Relaxed surfaces of MgBeF4 (Cmcm)

Miller indices refer to the conventional cell with roughly a = 5.1 Å, b = 7.8 Å, c = 6.3 Å. A slab's termination, or an adsorbate's site, needn't be the most stable one. Unless it was free, the lattice is the bulk crystal's, which may come from another functional.

A (112) slab (6 Be, 24 F and 6 Mg atoms), relaxed in r2SCAN with the first 12 atoms held:
36
Lattice="4.6597 0 0 -1.2662 10.6958 0 0 0 21.131" pbc="T T F"
F 3.266 7.868 9.696
F 0.913 0.129 9.863
F 2.265 5.286 10
F 1.569 2.871 10.183
Be 1.13 10.355 10.2
Mg 0 1.826 10.566
Mg 1.697 7.174 10.566
F 3.09 0.781 10.948
Be 2.263 3.993 10.931
F 1.129 9.063 11.131
F 3.747 3.524 11.269
F 0.127 6.48 11.435
F 0.129 1.528 6.729
F 2.989 3.579 7.118
Be 4.269 2.824 7.487
F 3.266 6.504 7.557
F -0.601 8.992 7.612
F 0.565 3.999 7.799
Mg 0.006 0.047 8.036
Mg 2.086 5.086 7.994
Be -0.651 7.613 8.366
F 0.781 7.014 8.728
F 3.979 1.989 8.813
F 1.761 10.122 8.819
F 0.681 1.663 12.318
F 1.632 4.226 12.312
F 2.613 7.334 12.403
Be -0.615 6.735 12.765
Mg -0.006 3.605 13.095
Mg 1.307 9.262 13.137
F 2.828 10.349 13.332
F 3.995 5.356 13.519
Be 0.391 0.828 13.644
F 0.128 7.844 13.574
F 1.671 0.073 14.013
F -0.129 2.124 14.402

A (112) slab (6 Be, 24 F and 6 Mg atoms), relaxed in r2SCAN with the first 19 atoms held:
36
Lattice="4.6597 0 0 -1.2662 10.6958 0 0 0 21.131" pbc="T T F"
F 0.129 1.528 5.479
F 2.989 3.579 5.868
Be 4.269 2.824 6.237
F 3.266 6.504 6.307
F -0.601 8.992 6.362
F 0.565 3.999 6.549
Mg 2.086 5.086 6.744
Mg 0.006 0.047 6.786
Be -0.651 7.613 7.116
F 0.781 7.014 7.478
F 3.979 1.989 7.563
F 1.761 10.122 7.569
F 3.266 7.868 8.446
F 0.913 0.129 8.613
F 2.265 5.286 8.75
F 1.569 2.871 8.933
Be 1.13 10.355 8.95
Mg 0 1.826 9.316
Mg 1.697 7.174 9.316
Be 2.261 3.971 9.719
F 3.125 0.712 9.752
F 1.073 9.084 9.881
F 3.738 3.487 10.08
F 0.159 6.467 10.224
F 0.687 1.659 11.075
F 1.623 4.217 11.086
F 2.628 7.349 11.147
Be -0.607 6.739 11.536
Mg -0.007 3.599 11.883
Mg 1.311 9.271 11.885
F 2.844 10.337 12.104
F 3.988 5.357 12.291
F 0.138 7.849 12.341
Be 0.402 0.821 12.403
F 1.686 0.079 12.773
F -0.118 2.112 13.172

A (112) slab with CO added as an adsorbate (12 Be, 1 C, 48 F, 12 Mg and 1 O atoms), relaxed in r2SCAN with the first 38 atoms held:
74
Lattice="9.3194 0 0 -1.2662 10.6958 0 0 0 21.131" pbc="T T F"
F 0.129 1.528 5.479
F 4.789 1.528 5.479
F 2.989 3.579 5.868
F 7.649 3.579 5.868
Be 4.269 2.824 6.237
Be 8.928 2.824 6.237
F 3.266 6.504 6.307
F 7.926 6.504 6.307
F -0.601 8.992 6.362
F 4.059 8.992 6.362
F 0.565 3.999 6.549
F 5.225 3.999 6.549
Mg 2.086 5.086 6.744
Mg 6.746 5.086 6.744
Mg 0.006 0.047 6.786
Mg 4.665 0.047 6.786
Be -0.651 7.613 7.116
Be 4.008 7.613 7.116
F 0.781 7.014 7.478
F 5.441 7.014 7.478
F 3.979 1.989 7.563
F 8.639 1.989 7.563
F 1.761 10.122 7.569
F 6.421 10.122 7.569
F 3.266 7.868 8.446
F 7.926 7.868 8.446
F 0.913 0.129 8.613
F 5.572 0.129 8.613
F 2.265 5.286 8.75
F 6.925 5.286 8.75
F 1.569 2.871 8.933
F 6.229 2.871 8.933
Be 1.13 10.355 8.95
Be 5.79 10.355 8.95
Mg 0 1.826 9.316
Mg 4.66 1.826 9.316
Mg 1.697 7.174 9.316
Mg 6.356 7.174 9.316
F 3.135 0.724 9.737
Be 2.259 3.979 9.719
Be 6.954 3.965 9.694
F 7.771 0.723 9.754
F 5.659 9.074 9.838
F 1.059 9.143 9.912
F 8.459 3.537 10.023
F 3.734 3.499 10.1
F 4.936 6.328 10.256
F 0.079 6.597 10.267
F 0.83 1.019 10.982
F 1.537 4.193 11.048
F 2.643 6.952 11.013
F 5.268 1.668 11.11
F 6.415 4.181 11.118
F 7.216 7.61 11.153
Be 4.043 6.574 11.507
Be -0.64 7.101 11.538
Mg 0.711 10.043 11.822
Mg 4.759 3.548 11.88
Mg -0.17 4.091 11.888
Mg 5.848 9.149 11.853
F 0.067 8.283 12.23
F 7.287 10.319 12.209
F 4.039 5.231 12.341
F 4.688 7.735 12.317
F 2.408 10.683 12.283
Be 0.049 0.925 12.385
F 8.529 5.803 12.403
Be 4.92 0.847 12.465
F 8.734 2.323 12.562
F 4.806 10.578 12.687
F 1.206 0.478 13.266
F 4.669 2.183 13.271
C 1.174 4.261 13.937
O 1.812 4.38 14.85

A (112) slab (12 Be, 48 F and 12 Mg atoms), relaxed in r2SCAN with the first 38 atoms held:
72
Lattice="9.3194 0 0 -1.2662 10.6958 0 0 0 21.131" pbc="T T F"
F 0.129 1.528 5.479
F 4.789 1.528 5.479
F 2.989 3.579 5.868
F 7.649 3.579 5.868
Be 4.269 2.824 6.237
Be 8.928 2.824 6.237
F 3.266 6.504 6.307
F 7.926 6.504 6.307
F -0.601 8.992 6.362
F 4.059 8.992 6.362
F 0.565 3.999 6.549
F 5.225 3.999 6.549
Mg 2.086 5.086 6.744
Mg 6.746 5.086 6.744
Mg 0.006 0.047 6.786
Mg 4.665 0.047 6.786
Be -0.651 7.613 7.116
Be 4.008 7.613 7.116
F 0.781 7.014 7.478
F 5.441 7.014 7.478
F 3.979 1.989 7.563
F 8.639 1.989 7.563
F 1.761 10.122 7.569
F 6.421 10.122 7.569
F 3.266 7.868 8.446
F 7.926 7.868 8.446
F 0.913 0.129 8.613
F 5.572 0.129 8.613
F 2.265 5.286 8.75
F 6.925 5.286 8.75
F 1.569 2.871 8.933
F 6.229 2.871 8.933
Be 1.13 10.355 8.95
Be 5.79 10.355 8.95
Mg 0 1.826 9.316
Mg 4.66 1.826 9.316
Mg 1.697 7.174 9.316
Mg 6.356 7.174 9.316
F 3.138 0.722 9.737
Be 2.252 3.979 9.734
Be 6.946 3.97 9.671
F 7.768 0.73 9.751
F 5.679 9.077 9.844
F 8.461 3.55 9.942
F 1.058 9.14 9.907
F 3.729 3.504 10.117
F 4.949 6.314 10.246
F 0.08 6.573 10.285
F 0.838 1.048 10.975
F 2.657 6.949 11.002
F 5.283 1.683 11.106
F 1.51 4.194 11.061
F 6.477 4.175 11.129
F 7.237 7.605 11.168
Be 4.061 6.584 11.502
Be -0.618 7.11 11.564
Mg -0.265 4.142 11.748
Mg 0.73 10.064 11.827
Mg 4.78 3.559 11.896
Mg 5.881 9.176 11.865
F 0.081 8.306 12.228
F 7.293 10.39 12.221
F 3.697 0 12.273
F 4.086 5.25 12.337
F 4.708 7.758 12.287
Be 0.088 0.985 12.395
Be 4.94 0.858 12.468
F 8.586 5.817 12.452
F 8.824 2.418 12.566
F 4.822 10.59 12.69
F 1.241 0.505 13.258
F 4.709 2.189 13.276
